Relaxed surfaces of La2Pd12Au5 (R-3m)

Miller indices refer to the conventional cell with roughly a = 9.3 Å, c = 13.9 Å. A slab's termination, or an adsorbate's site, needn't be the most stable one. Unless it was free, the lattice is the bulk crystal's, which may come from another functional.

A (10-11) slab (10 Au, 4 La and 24 Pd atoms), relaxed in RPBE with the first 26 atoms held:
38
Lattice="7.1609 0 0 -0.9695 7.0949 0 0 0 29.3046" pbc="T T F"
Pd 1.714 4.753 6.552
Pd 2.242 2.335 7.753
Pd 4.182 4.558 7.753
Pd -0.186 3.546 7.898
Pd 2.653 6.799 7.898
La -0.695 6.855 8.181
Au 4.813 2.049 8.745
Pd 2.519 0.855 10.012
Pd 5.685 4.483 10.012
La 2.096 4.42 10.068
Pd -0.056 1.949 10.346
Pd 4.252 6.887 10.346
Pd -0.206 6.428 11.362
Au 4.315 2.484 11.786
Au 1.641 1.692 12.488
Pd -0.056 3.85 12.488
Au 4.737 5.24 12.488
Pd 2.37 6.629 12.488
Au 6.129 0.9 13.19
Pd 2.519 4.051 13.614
Pd 3.339 1.435 14.63
Pd 5.222 3.592 14.63
La 0.217 6.059 14.908
Pd 0.764 2.529 14.964
Pd 3.789 5.996 14.964
Au 5.707 1.269 16.01
Pd 3.505 0.025 17.073
La 3.029 3.606 17.14
Pd 6.641 3.619 17.073
Pd 0.988 1.103 17.321
Pd 5.233 5.967 17.321
Pd 0.838 5.518 18.449
Au 5.205 1.707 18.848
Pd 0.646 2.854 19.47
Pd 3.451 6.068 19.47
Au 2.625 1.018 19.618
Au 5.538 4.356 19.618
Au 7.15 0.01 19.854

A (10-11) slab with CO added as an adsorbate (10 Au, 1 C, 4 La, 1 O and 24 Pd atoms), relaxed in RPBE with the first 31 atoms held:
40
Lattice="7.1609 0 0 -0.9695 7.0949 0 0 0 29.3046" pbc="T T F"
Au 7.158 0.002 6.949
Au 2.634 1.019 7.199
Au 5.538 4.347 7.199
Pd 0.652 2.852 7.344
Pd 3.454 6.063 7.344
Au 5.219 1.695 7.966
Pd 0.844 5.512 8.343
Pd 0.983 1.102 9.483
Pd 5.233 5.972 9.483
Pd 3.488 0.009 9.749
La 3.066 3.574 9.692
Pd 6.655 3.637 9.749
Au 5.707 1.269 10.795
Pd 0.764 2.529 11.84
Pd 3.789 5.996 11.84
La 0.217 6.059 11.897
Pd 3.339 1.435 12.174
Pd 5.222 3.592 12.174
Pd 2.519 4.051 13.19
Au 6.129 0.9 13.614
Au 1.641 1.692 14.317
Pd -0.056 3.85 14.317
Au 4.737 5.24 14.317
Pd 2.37 6.629 14.317
Au 4.315 2.484 15.019
Pd -0.206 6.428 15.443
Pd -0.056 1.949 16.459
Pd 4.252 6.887 16.459
La 2.096 4.42 16.736
Pd 2.519 0.855 16.793
Pd 5.685 4.483 16.793
Au 4.694 2.168 17.909
La -0.754 6.891 18.612
Pd -0.277 3.333 18.973
Pd 4.244 4.667 19.046
Pd 2.796 6.959 18.952
Pd 2.246 2.281 19.209
Pd 1.645 4.864 19.974
C 0.894 3.051 20.651
O 0.671 2.614 21.737

A (10-11) slab with CO added as an adsorbate (10 Au, 1 C, 4 La, 1 O and 24 Pd atoms), relaxed in RPBE with the first 26 atoms held:
40
Lattice="7.1609 0 0 -0.9695 7.0949 0 0 0 29.3046" pbc="T T F"
Pd 1.714 4.753 6.552
Pd 2.242 2.335 7.753
Pd 4.182 4.558 7.753
Pd -0.186 3.546 7.898
Pd 2.653 6.799 7.898
La -0.695 6.855 8.181
Au 4.813 2.049 8.745
Pd 2.519 0.855 10.012
Pd 5.685 4.483 10.012
La 2.096 4.42 10.068
Pd -0.056 1.949 10.346
Pd 4.252 6.887 10.346
Pd -0.206 6.428 11.362
Au 4.315 2.484 11.786
Au 1.641 1.692 12.488
Pd -0.056 3.85 12.488
Au 4.737 5.24 12.488
Pd 2.37 6.629 12.488
Au 6.129 0.9 13.19
Pd 2.519 4.051 13.614
Pd 3.339 1.435 14.63
Pd 5.222 3.592 14.63
La 0.217 6.059 14.908
Pd 0.764 2.529 14.964
Pd 3.789 5.996 14.964
Au 5.707 1.269 16.01
La 3.112 3.533 16.977
Pd 3.462 0.08 17.072
Pd 6.58 3.654 17.073
Pd 0.873 1.246 17.486
Pd 5.074 6.061 17.486
Pd 0.596 5.729 18.242
Au 5.258 1.661 18.834
Pd 1.2 3.284 19.445
Pd 3.1 5.461 19.445
Au 2.683 0.926 19.625
Au 5.637 4.311 19.625
Au 7.142 0.016 19.987
C 2.181 4.345 20.834
O 2.188 4.339 22.01

A (10-11) slab with CO added as an adsorbate (10 Au, 1 C, 4 La, 1 O and 24 Pd atoms), relaxed in RPBE with the first 26 atoms held:
40
Lattice="7.1609 0 0 -0.9695 7.0949 0 0 0 29.3046" pbc="T T F"
Pd 1.714 4.753 6.552
Pd 2.242 2.335 7.753
Pd 4.182 4.558 7.753
Pd -0.186 3.546 7.898
Pd 2.653 6.799 7.898
La -0.695 6.855 8.181
Au 4.813 2.049 8.745
Pd 2.519 0.855 10.012
Pd 5.685 4.483 10.012
La 2.096 4.42 10.068
Pd -0.056 1.949 10.346
Pd 4.252 6.887 10.346
Pd -0.206 6.428 11.362
Au 4.315 2.484 11.786
Au 1.641 1.692 12.488
Pd -0.056 3.85 12.488
Au 4.737 5.24 12.488
Pd 2.37 6.629 12.488
Au 6.129 0.9 13.19
Pd 2.519 4.051 13.614
Pd 3.339 1.435 14.63
Pd 5.222 3.592 14.63
La 0.217 6.059 14.908
Pd 0.764 2.529 14.964
Pd 3.789 5.996 14.964
Au 5.707 1.269 16.01
Pd 3.471 0.047 17.047
Pd -0.483 3.562 17.138
La 3.059 3.611 17.105
Pd 5.267 5.941 17.281
Pd 0.959 1.141 17.379
Pd 0.832 5.527 18.429
Au 5.186 1.677 18.821
Pd 3.438 6.052 19.418
Au 2.609 0.954 19.638
Pd 0.668 2.871 19.623
Au 5.483 4.318 19.585
Au 6.133 7.045 19.85
C 1.353 3.359 21.317
O 1.724 3.688 22.36

A (10-11) slab (10 Au, 4 La and 24 Pd atoms), relaxed in RPBE with the first 31 atoms held:
38
Lattice="7.1609 0 0 -0.9695 7.0949 0 0 0 29.3046" pbc="T T F"
Au 7.158 0.002 6.949
Au 2.634 1.019 7.199
Au 5.538 4.347 7.199
Pd 0.652 2.852 7.344
Pd 3.454 6.063 7.344
Au 5.219 1.695 7.966
Pd 0.844 5.512 8.343
Pd 0.983 1.102 9.483
Pd 5.233 5.972 9.483
Pd 3.488 0.009 9.749
La 3.066 3.574 9.692
Pd 6.655 3.637 9.749
Au 5.707 1.269 10.795
Pd 0.764 2.529 11.84
Pd 3.789 5.996 11.84
La 0.217 6.059 11.897
Pd 3.339 1.435 12.174
Pd 5.222 3.592 12.174
Pd 2.519 4.051 13.19
Au 6.129 0.9 13.614
Au 1.641 1.692 14.317
Pd -0.056 3.85 14.317
Au 4.737 5.24 14.317
Pd 2.37 6.629 14.317
Au 4.315 2.484 15.019
Pd -0.206 6.428 15.443
Pd -0.056 1.949 16.459
Pd 4.252 6.887 16.459
La 2.096 4.42 16.736
Pd 2.519 0.855 16.793
Pd 5.685 4.483 16.793
Au 4.819 2.043 18.067
La -0.692 6.856 18.618
Pd -0.183 3.554 18.902
Pd 2.644 6.797 18.904
Pd 4.168 4.551 19.045
Pd 2.247 2.345 19.051
Pd 1.708 4.758 20.271

A (11-20) slab with O added as an adsorbate (10 Au, 4 La, 1 O and 24 Pd atoms), relaxed in RPBE with the first 19 atoms held:
39
Lattice="7.1609 0 0 1.939 10.6151 0 0 0 23.6247" pbc="T T F"
Pd 5.064 1.78 7.099
Pd 4.036 8.835 7.099
Au 0.489 2.636 7.373
Pd 0.969 5.308 7.408
Au 8.611 7.979 7.373
Pd 2.574 0.858 7.494
Pd 5.565 4.423 7.455
Pd 3.535 6.193 7.455
Pd 6.525 9.757 7.494
Pd 0 0 7.863
Pd 3.014 3.506 8.207
Pd 6.086 7.109 8.207
Pd 1.433 1.576 9.846
La 5.005 1.661 9.846
Au 7.223 4.249 9.846
Au 4.55 5.308 9.846
Au 1.877 6.366 9.846
La 4.095 8.954 9.846
Pd 7.667 9.039 9.846
Pd 2.815 3.698 11.17
Pd 6.312 6.873 11.168
Pd 1.95 10.605 11.609
Pd 2.729 1.026 12.205
Au 0.493 2.647 12.196
Pd 5.442 4.209 12.176
Au 1.472 7.956 12.163
Pd 6.32 9.523 12.189
Pd 3.684 6.358 12.291
Pd 1.011 5.285 12.79
Pd 5.334 1.487 13.235
Pd 3.721 9.088 13.358
La 3.391 3.786 14.294
La 5.887 6.791 14.276
Au 8.169 9.614 14.435
Au 0.963 1.134 14.496
Pd 6.665 3.566 14.64
Pd 2.212 7.022 14.615
Au 3.581 0.001 14.745
O 4.986 5.019 15.265

A (11-20) slab with O added as an adsorbate (10 Au, 4 La, 1 O and 24 Pd atoms), relaxed in RPBE with the first 19 atoms held:
39
Lattice="7.1609 0 0 1.939 10.6151 0 0 0 23.6247" pbc="T T F"
Pd 5.064 1.78 7.099
Pd 4.036 8.835 7.099
Au 0.489 2.636 7.373
Pd 0.969 5.308 7.408
Au 8.611 7.979 7.373
Pd 2.574 0.858 7.494
Pd 5.565 4.423 7.455
Pd 3.535 6.193 7.455
Pd 6.525 9.757 7.494
Pd 0 0 7.863
Pd 3.014 3.506 8.207
Pd 6.086 7.109 8.207
Pd 1.433 1.576 9.846
La 5.005 1.661 9.846
Au 7.223 4.249 9.846
Au 4.55 5.308 9.846
Au 1.877 6.366 9.846
La 4.095 8.954 9.846
Pd 7.667 9.039 9.846
Pd 2.794 3.736 11.169
Pd 6.306 6.879 11.169
Pd 0 0 11.605
Pd 2.765 1.066 12.186
Au 0.486 2.656 12.179
Pd 5.43 4.229 12.227
Pd 3.67 6.387 12.227
Au 8.614 7.959 12.179
Pd 6.335 9.549 12.186
Pd 0.969 5.308 12.844
Pd 5.362 1.509 13.295
Pd 3.738 9.106 13.295
La 3.324 3.808 14.321
La 5.776 6.807 14.321
Au 0.956 1.048 14.455
Au 8.144 9.567 14.455
Pd 6.786 3.568 14.617
Pd 2.314 7.047 14.617
Au 3.58 0 14.738
O 4.55 5.308 15.338

A (11-20) slab (10 Au, 4 La and 24 Pd atoms), relaxed in RPBE with the first 19 atoms held:
38
Lattice="7.1609 0 0 1.939 10.6151 0 0 0 23.6247" pbc="T T F"
Pd 5.064 1.78 7.099
Pd 4.036 8.835 7.099
Au 0.489 2.636 7.373
Pd 0.969 5.308 7.408
Au 8.611 7.979 7.373
Pd 2.574 0.858 7.494
Pd 5.565 4.423 7.455
Pd 3.535 6.193 7.455
Pd 6.525 9.757 7.494
Pd 0 0 7.863
Pd 3.014 3.506 8.207
Pd 6.086 7.109 8.207
Pd 1.433 1.576 9.846
La 5.005 1.661 9.846
Au 7.223 4.249 9.846
Au 4.55 5.308 9.846
Au 1.877 6.366 9.846
La 4.095 8.954 9.846
Pd 7.667 9.039 9.846
Pd 2.788 3.713 11.132
Pd 6.309 6.907 11.133
Pd 7.156 0.005 11.616
Pd 2.731 1.054 12.215
Au 7.595 2.648 12.158
Au 1.499 7.975 12.159
Pd 6.366 9.572 12.212
Pd 5.409 4.268 12.334
Pd 3.688 6.357 12.324
Pd 8.129 5.312 12.744
Pd 5.374 1.55 13.401
Pd 3.724 9.075 13.394
La 3.107 3.511 13.981
La 5.985 7.115 13.979
Au 0.942 1.056 14.507
Au 8.155 9.564 14.509
Pd 6.881 3.654 14.62
Pd 2.229 6.969 14.617
Au 3.579 0.002 14.775

A (11-20) slab (10 Au, 4 La and 24 Pd atoms), relaxed in RPBE with the first 16 atoms held:
38
Lattice="7.1609 0 0 1.939 10.6151 0 0 0 23.6247" pbc="T T F"
Pd 5.427 4.291 10.12
Pd 3.672 6.325 10.12
Pd 2.703 1.017 10.228
Au 0.485 2.654 10.174
Au 1.454 7.961 10.174
Pd 6.397 9.598 10.228
Pd 0 0 10.684
Pd 2.852 3.693 11.096
Pd 6.247 6.922 11.096
Pd 1.433 1.576 12.528
La 5.005 1.661 12.528
Au 7.223 4.249 12.528
Au 4.55 5.308 12.528
Au 1.877 6.366 12.528
La 4.095 8.954 12.528
Pd 7.667 9.039 12.528
Au 3.58 0 7.641
Pd 6.761 3.648 7.755
Pd 2.339 6.967 7.755
Au 0.953 1.053 7.867
Au 8.147 9.562 7.867
La 3.155 3.509 8.334
La 5.945 7.106 8.334
Pd 5.35 1.562 9.026
Pd 3.75 9.053 9.026
Pd 0.969 5.308 9.533
Pd 3.014 3.506 14.166
Pd 6.086 7.109 14.166
Pd 0 0 14.508
Pd 2.575 0.858 14.877
Pd 5.565 4.422 14.917
Pd 3.535 6.194 14.917
Pd 6.524 9.757 14.877
Au 0.489 2.636 15.001
Pd 0.969 5.308 14.966
Au 8.61 7.979 15.001
Pd 5.065 1.779 15.273
Pd 4.035 8.836 15.273

A (11-20) slab (10 Au, 4 La and 24 Pd atoms), relaxed in RPBE with the first 19 atoms held:
38
Lattice="7.1609 0 0 1.939 10.6151 0 0 0 23.6247" pbc="T T F"
Au 3.58 0 6.391
Pd 6.761 3.648 6.505
Pd 2.339 6.967 6.505
Au 0.953 1.053 6.617
Au 8.147 9.562 6.617
La 3.155 3.509 7.084
La 5.945 7.106 7.084
Pd 5.35 1.562 7.776
Pd 3.75 9.053 7.776
Pd 0.969 5.308 8.283
Au 0.485 2.654 8.924
Pd 5.427 4.291 8.87
Pd 3.672 6.325 8.87
Au 1.454 7.961 8.924
Pd 2.703 1.017 8.978
Pd 6.397 9.598 8.978
Pd 0 0 9.434
Pd 2.852 3.693 9.846
Pd 6.247 6.922 9.846
La 5.039 1.632 11.084
La 4.061 8.983 11.084
Au 7.209 4.227 11.228
Au 1.891 6.388 11.228
Pd 1.443 1.619 11.316
Au 4.55 5.308 11.313
Pd 7.656 8.997 11.316
Pd 3.029 3.499 12.92
Pd 6.071 7.116 12.92
Pd 0 0 13.214
Pd 2.575 0.856 13.636
Pd 0.969 5.308 13.649
Pd 6.525 9.759 13.636
Pd 5.577 4.429 13.68
Pd 3.523 6.186 13.68
Au 0.497 2.641 13.764
Au 8.603 7.974 13.764
Pd 5.074 1.78 13.861
Pd 4.026 8.835 13.861

A (11-20) slab with H added as an adsorbate (10 Au, 1 H, 4 La and 24 Pd atoms), relaxed in RPBE with the first 19 atoms held:
39
Lattice="7.1609 0 0 1.939 10.6151 0 0 0 23.6247" pbc="T T F"
Pd 5.065 1.779 7.101
Pd 4.035 8.836 7.101
Au 0.489 2.636 7.373
Pd 0.969 5.308 7.409
Au 8.61 7.979 7.373
Pd 2.575 0.858 7.497
Pd 5.565 4.422 7.458
Pd 3.535 6.194 7.458
Pd 6.524 9.757 7.497
Pd 0 0 7.867
Pd 3.014 3.506 8.208
Pd 6.086 7.109 8.208
Pd 1.433 1.576 9.846
La 5.005 1.661 9.846
Au 7.223 4.249 9.846
Au 4.55 5.308 9.846
Au 1.877 6.366 9.846
La 4.095 8.954 9.846
Pd 7.667 9.039 9.846
Pd 2.851 3.64 11.128
Pd 6.251 6.972 11.128
Pd 7.16 0 11.645
Pd 2.725 1.033 12.24
Au 7.596 2.629 12.17
Au 1.503 7.986 12.17
Pd 6.373 9.579 12.241
Pd 5.412 4.259 12.365
Pd 0.971 5.307 12.379
Pd 3.69 6.358 12.362
Pd 5.414 1.591 13.475
Pd 3.685 9.024 13.478
La 3.091 3.508 13.989
La 6.01 7.103 13.989
Au 0.935 1.07 14.516
Au 8.162 9.545 14.517
Pd 7.245 3.952 14.626
Pd 1.863 6.666 14.623
Au 3.58 0.002 14.778
H 8.115 5.322 15.31

A (11-20) slab with H added as an adsorbate (10 Au, 1 H, 4 La and 24 Pd atoms), relaxed in RPBE with the first 19 atoms held:
39
Lattice="7.1609 0 0 1.939 10.6151 0 0 0 23.6247" pbc="T T F"
Au 3.58 0 6.391
Pd 6.761 3.648 6.505
Pd 2.339 6.967 6.505
Au 0.953 1.053 6.617
Au 8.147 9.562 6.617
La 3.155 3.509 7.084
La 5.945 7.106 7.084
Pd 5.35 1.562 7.776
Pd 3.75 9.053 7.776
Pd 0.969 5.308 8.283
Au 0.485 2.654 8.924
Pd 5.427 4.291 8.87
Pd 3.672 6.325 8.87
Au 1.454 7.961 8.924
Pd 2.703 1.017 8.978
Pd 6.397 9.598 8.978
Pd 0 0 9.434
Pd 2.852 3.693 9.846
Pd 6.247 6.922 9.846
La 5.034 1.628 11.096
La 4.065 8.993 11.077
Au 7.223 4.243 11.226
Au 1.894 6.407 11.238
Pd 1.436 1.622 11.319
Au 4.552 5.311 11.317
Pd 7.649 9.011 11.317
Pd 2.991 3.522 12.931
Pd 6.066 7.125 12.913
Pd 7.143 0.015 13.216
Pd 2.55 0.855 13.647
Pd 6.512 9.765 13.639
Pd 5.578 4.468 13.71
Pd 8.116 5.326 13.66
Pd 3.511 6.224 13.675
Au 7.64 2.65 13.761
Au 8.592 7.995 13.764
Pd 4.017 8.85 13.844
Pd 5.061 1.768 13.91
H 4.218 3.397 14.211

A (11-20) slab with H added as an adsorbate (10 Au, 1 H, 4 La and 24 Pd atoms), relaxed in RPBE with the first 19 atoms held:
39
Lattice="7.1609 0 0 1.939 10.6151 0 0 0 23.6247" pbc="T T F"
Au 3.58 0 6.391
Pd 6.761 3.648 6.505
Pd 2.339 6.967 6.505
Au 0.953 1.053 6.617
Au 8.147 9.562 6.617
La 3.155 3.509 7.084
La 5.945 7.106 7.084
Pd 5.35 1.562 7.776
Pd 3.75 9.053 7.776
Pd 0.969 5.308 8.283
Au 0.485 2.654 8.924
Pd 5.427 4.291 8.87
Pd 3.672 6.325 8.87
Au 1.454 7.961 8.924
Pd 2.703 1.017 8.978
Pd 6.397 9.598 8.978
Pd 0 0 9.434
Pd 2.852 3.693 9.846
Pd 6.247 6.922 9.846
La 5.05 1.626 11.099
La 4.073 9.006 11.092
Au 7.224 4.242 11.214
Au 1.894 6.41 11.237
Pd 1.454 1.623 11.322
Au 4.546 5.317 11.321
Pd 7.65 9.005 11.32
Pd 2.989 3.504 12.942
Pd 6.055 7.123 12.937
Pd 7.147 0.002 13.236
Pd 2.557 0.857 13.647
Pd 8.094 5.319 13.642
Pd 6.506 9.756 13.636
Pd 5.578 4.419 13.688
Pd 3.5 6.203 13.714
Au 7.638 2.636 13.76
Au 8.59 7.984 13.769
Pd 5.06 1.758 13.873
Pd 4.009 8.841 13.872
H 3.864 4.45 14.195

A (11-20) slab with C added as an adsorbate (10 Au, 1 C, 4 La and 24 Pd atoms), relaxed in RPBE with the first 19 atoms held:
39
Lattice="7.1609 0 0 1.939 10.6151 0 0 0 23.6247" pbc="T T F"
Au 3.58 0 6.391
Pd 6.761 3.648 6.505
Pd 2.339 6.967 6.505
Au 0.953 1.053 6.617
Au 8.147 9.562 6.617
La 3.155 3.509 7.084
La 5.945 7.106 7.084
Pd 5.35 1.562 7.776
Pd 3.75 9.053 7.776
Pd 0.969 5.308 8.283
Au 0.485 2.654 8.924
Pd 5.427 4.291 8.87
Pd 3.672 6.325 8.87
Au 1.454 7.961 8.924
Pd 2.703 1.017 8.978
Pd 6.397 9.598 8.978
Pd 0 0 9.434
Pd 2.852 3.693 9.846
Pd 6.247 6.922 9.846
La 4.032 8.98 11.061
La 5.028 1.557 11.203
Au 7.18 4.247 11.175
Au 1.845 6.39 11.212
Pd 1.405 1.577 11.323
Au 4.565 5.354 11.348
Pd 7.666 8.991 11.314
Pd 2.644 3.784 12.712
Pd 5.816 7.248 13.021
Pd 7.056 0.123 13.188
Pd 6.347 9.887 13.478
Pd 7.757 5.462 13.616
Pd 3.28 6.377 13.615
Au 7.422 2.776 13.681
Pd 2.548 1.231 13.81
Au 8.394 8.117 13.843
C 3.803 2.8 13.937
Pd 5.106 4.308 13.87
Pd 3.861 9.045 13.857
Pd 5.165 1.602 14.553

A (11-20) slab with C added as an adsorbate (10 Au, 1 C, 4 La and 24 Pd atoms), relaxed in RPBE with the first 19 atoms held:
39
Lattice="7.1609 0 0 1.939 10.6151 0 0 0 23.6247" pbc="T T F"
Pd 5.065 1.779 7.101
Pd 4.035 8.836 7.101
Au 0.489 2.636 7.373
Pd 0.969 5.308 7.409
Au 8.61 7.979 7.373
Pd 2.575 0.858 7.497
Pd 5.565 4.422 7.458
Pd 3.535 6.194 7.458
Pd 6.524 9.757 7.497
Pd 0 0 7.867
Pd 3.014 3.506 8.208
Pd 6.086 7.109 8.208
Pd 1.433 1.576 9.846
La 5.005 1.661 9.846
Au 7.223 4.249 9.846
Au 4.55 5.308 9.846
Au 1.877 6.366 9.846
La 4.095 8.954 9.846
Pd 7.667 9.039 9.846
Pd 2.796 3.708 11.135
Pd 6.305 6.907 11.134
Pd 0 0 11.613
Pd 2.738 1.051 12.228
Au 7.604 2.628 12.164
Au 1.495 7.988 12.164
Pd 6.361 9.564 12.229
Pd 5.421 4.266 12.346
Pd 3.678 6.349 12.345
Pd 0.97 5.308 12.675
Pd 5.431 1.537 13.463
Pd 3.668 9.079 13.466
La 3.215 3.407 13.994
La 5.883 7.209 13.994
Au 0.946 1.07 14.543
Au 8.156 9.549 14.543
Pd 7.039 3.733 14.701
C 8.128 5.31 14.654
Pd 2.061 6.884 14.703
Au 3.581 0 14.786

A (11-20) slab (10 Au, 4 La and 24 Pd atoms), relaxed in RPBE with the first 19 atoms held:
38
Lattice="7.1609 0 0 1.939 10.6151 0 0 0 23.6247" pbc="T T F"
Au 3.58 0 6.391
Pd 6.761 3.648 6.505
Pd 2.339 6.967 6.505
Au 0.953 1.053 6.617
Au 8.147 9.562 6.617
La 3.155 3.509 7.084
La 5.945 7.106 7.084
Pd 5.35 1.562 7.776
Pd 3.75 9.053 7.776
Pd 0.969 5.308 8.283
Au 0.485 2.654 8.924
Pd 5.427 4.291 8.87
Pd 3.672 6.325 8.87
Au 1.454 7.961 8.924
Pd 2.703 1.017 8.978
Pd 6.397 9.598 8.978
Pd 0 0 9.434
Pd 2.852 3.693 9.846
Pd 6.247 6.922 9.846
La 5.031 1.626 11.101
La 4.065 8.987 11.096
Au 7.211 4.225 11.229
Au 1.888 6.39 11.23
Pd 1.443 1.614 11.319
Au 4.55 5.308 11.315
Pd 7.655 9.001 11.32
Pd 3.027 3.501 12.927
Pd 6.07 7.113 12.926
Pd 9.098 10.613 13.236
Pd 2.575 0.858 13.641
Pd 8.127 5.306 13.65
Pd 6.522 9.757 13.64
Pd 5.573 4.423 13.682
Pd 3.521 6.189 13.681
Au 0.494 2.639 13.765
Au 8.602 7.972 13.767
Pd 5.073 1.774 13.88
Pd 4.024 8.837 13.868

A (11-20) slab with CH3 added as an adsorbate (10 Au, 1 C, 3 H, 4 La and 24 Pd atoms), relaxed in RPBE with the first 19 atoms held:
42
Lattice="7.1609 0 0 1.939 10.6151 0 0 0 23.6247" pbc="T T F"
Pd 5.065 1.779 7.101
Pd 4.035 8.836 7.101
Au 0.489 2.636 7.373
Pd 0.969 5.308 7.409
Au 8.61 7.979 7.373
Pd 2.575 0.858 7.497
Pd 5.565 4.422 7.458
Pd 3.535 6.194 7.458
Pd 6.524 9.757 7.497
Pd 0 0 7.867
Pd 3.014 3.506 8.208
Pd 6.086 7.109 8.208
Pd 1.433 1.576 9.846
La 5.005 1.661 9.846
Au 7.223 4.249 9.846
Au 4.55 5.308 9.846
Au 1.877 6.366 9.846
La 4.095 8.954 9.846
Pd 7.667 9.039 9.846
Pd 2.775 3.726 11.143
Pd 6.316 6.915 11.135
Pd 1.946 10.605 11.625
Pd 2.743 1.08 12.209
Au 7.586 2.652 12.156
Pd 3.672 6.387 12.188
Au 1.464 7.958 12.249
Pd 6.371 9.582 12.217
Pd 5.389 4.282 12.351
Pd 8.091 5.321 12.751
Pd 3.732 9.127 13.329
Pd 5.353 1.568 13.373
La 5.842 7.099 14.015
La 3.059 3.664 14.066
Au 0.959 1.077 14.505
Au 8.169 9.581 14.479
Pd 6.878 3.64 14.621
Pd 2.623 6.816 14.659
Au 3.587 0.009 14.77
H 4.568 5.133 15.965
C 3.654 5.738 16.184
H 2.961 5.068 16.73
H 3.968 6.497 16.919

A (11-20) slab with CH3 added as an adsorbate (10 Au, 1 C, 3 H, 4 La and 24 Pd atoms), relaxed in RPBE with the first 19 atoms held:
42
Lattice="7.1609 0 0 1.939 10.6151 0 0 0 23.6247" pbc="T T F"
Au 3.58 0 6.391
Pd 6.761 3.648 6.505
Pd 2.339 6.967 6.505
Au 0.953 1.053 6.617
Au 8.147 9.562 6.617
La 3.155 3.509 7.084
La 5.945 7.106 7.084
Pd 5.35 1.562 7.776
Pd 3.75 9.053 7.776
Pd 0.969 5.308 8.283
Au 0.485 2.654 8.924
Pd 5.427 4.291 8.87
Pd 3.672 6.325 8.87
Au 1.454 7.961 8.924
Pd 2.703 1.017 8.978
Pd 6.397 9.598 8.978
Pd 0 0 9.434
Pd 2.852 3.693 9.846
Pd 6.247 6.922 9.846
La 5.054 1.584 11.089
La 4.086 8.986 11.075
Au 7.195 4.196 11.221
Au 1.879 6.337 11.187
Pd 1.462 1.619 11.317
Pd 7.67 8.987 11.315
Au 4.526 5.322 11.358
Pd 6.192 7.017 12.865
Pd 3.161 3.403 12.955
Pd 2.061 10.516 13.217
Pd 2.708 0.732 13.546
Pd 5.719 4.316 13.623
Pd 1.123 5.201 13.621
Au 1.586 7.863 13.686
Pd 6.661 9.641 13.7
Au 0.634 2.536 13.812
Pd 4.161 8.72 13.843
Pd 5.204 1.664 13.855
Pd 3.688 6.048 13.975
C 3.922 6.044 16.008
H 4.979 6.23 16.229
H 3.604 5.046 16.332
H 3.278 6.831 16.417

A (11-20) slab (10 Au, 4 La and 24 Pd atoms), relaxed in r2SCAN with the first 16 atoms held:
38
Lattice="7.0363 0 0 1.9016 10.43 0 0 0 23.495" pbc="T T F"
Pd 1.399 1.536 11.048
La 4.916 1.631 11.048
Au 7.096 4.175 11.048
Au 4.469 5.215 11.048
Au 1.842 6.255 11.048
La 4.022 8.799 11.048
Pd 7.539 8.894 11.048
Pd 2.791 3.638 12.447
Pd 6.147 6.792 12.447
Pd 0 0 12.877
Pd 2.666 1.01 13.307
Pd 6.272 9.42 13.307
Au 0.475 2.607 13.361
Pd 5.321 4.205 13.416
Pd 3.617 6.225 13.416
Au 1.426 7.822 13.361
Pd 4.975 1.75 8.353
Pd 3.963 8.68 8.353
Au 0.48 2.592 8.625
Au 8.458 7.838 8.625
Pd 2.529 0.844 8.728
Pd 5.466 4.347 8.696
Pd 0.951 5.215 8.654
Pd 3.472 6.083 8.696
Pd 6.409 9.586 8.728
Pd 0 0 9.08
Pd 2.958 3.446 9.441
Pd 5.98 6.984 9.441
Pd 0.951 5.215 13.998
Pd 5.265 1.527 14.501
Pd 3.673 8.903 14.501
La 3.104 3.453 15.201
La 5.834 6.977 15.201
Au 0.937 1.031 15.62
Au 8.001 9.399 15.62
Pd 6.644 3.577 15.73
Pd 2.294 6.853 15.73
Au 3.518 0 15.84

A (11-20) slab (10 Au, 4 La and 24 Pd atoms), relaxed in r2SCAN with the first 19 atoms held:
38
Lattice="7.0363 0 0 1.9016 10.43 0 0 0 23.495" pbc="T T F"
Au 3.518 0 6.405
Pd 6.644 3.577 6.515
Pd 2.294 6.853 6.515
Au 0.937 1.031 6.625
Au 8.001 9.399 6.625
La 3.104 3.453 7.044
La 5.834 6.977 7.044
Pd 5.265 1.527 7.744
Pd 3.673 8.903 7.744
Pd 0.951 5.215 8.247
Pd 5.321 4.205 8.829
Pd 3.617 6.225 8.829
Pd 2.666 1.01 8.938
Au 0.475 2.607 8.884
Au 1.426 7.822 8.884
Pd 6.272 9.42 8.938
Pd 0 0 9.368
Pd 2.791 3.638 9.798
Pd 6.147 6.792 9.798
La 4.946 1.6 10.999
La 3.992 8.83 10.999
Au 7.082 4.155 11.142
Au 1.856 6.275 11.142
Pd 1.418 1.582 11.238
Au 4.469 5.215 11.236
Pd 7.52 8.848 11.238
Pd 2.971 3.443 12.825
Pd 5.967 6.987 12.825
Pd 0 0 13.118
Pd 2.528 0.843 13.529
Pd 0.951 5.215 13.523
Pd 6.41 9.587 13.529
Au 0.484 2.596 13.633
Pd 5.478 4.351 13.563
Pd 3.46 6.079 13.563
Au 8.454 7.834 13.633
Pd 4.981 1.748 13.724
Pd 3.957 8.682 13.724

A (11-20) slab with H added as an adsorbate (10 Au, 1 H, 4 La and 24 Pd atoms), relaxed in r2SCAN with the first 19 atoms held:
39
Lattice="7.0363 0 0 1.9016 10.43 0 0 0 23.495" pbc="T T F"
Pd 4.975 1.75 7.103
Pd 3.963 8.68 7.103
Au 0.48 2.592 7.375
Pd 5.466 4.347 7.446
Pd 0.951 5.215 7.404
Pd 3.472 6.083 7.446
Au 8.458 7.838 7.375
Pd 2.529 0.844 7.478
Pd 6.409 9.586 7.478
Pd 0 0 7.83
Pd 2.958 3.446 8.191
Pd 5.98 6.984 8.191
Pd 1.399 1.536 9.798
La 4.916 1.631 9.798
Au 7.096 4.175 9.798
Au 4.469 5.215 9.798
Au 1.842 6.255 9.798
La 4.022 8.799 9.798
Pd 7.539 8.894 9.798
Pd 2.793 3.581 11.056
Pd 6.146 6.849 11.056
Pd 0 0.001 11.585
Pd 2.685 1.02 12.143
Au 7.457 2.582 12.066
Au 1.482 7.849 12.066
Pd 6.253 9.41 12.143
Pd 5.309 4.183 12.276
Pd 0.952 5.215 12.301
Pd 3.63 6.248 12.277
Pd 5.336 1.577 13.402
Pd 3.603 8.854 13.401
La 3.044 3.456 13.901
La 5.896 6.976 13.901
Au 0.927 1.046 14.377
Au 8.012 9.386 14.376
Pd 7.071 3.838 14.476
Pd 1.868 6.596 14.476
Au 3.518 0.001 14.625
H 0.951 5.217 15.061
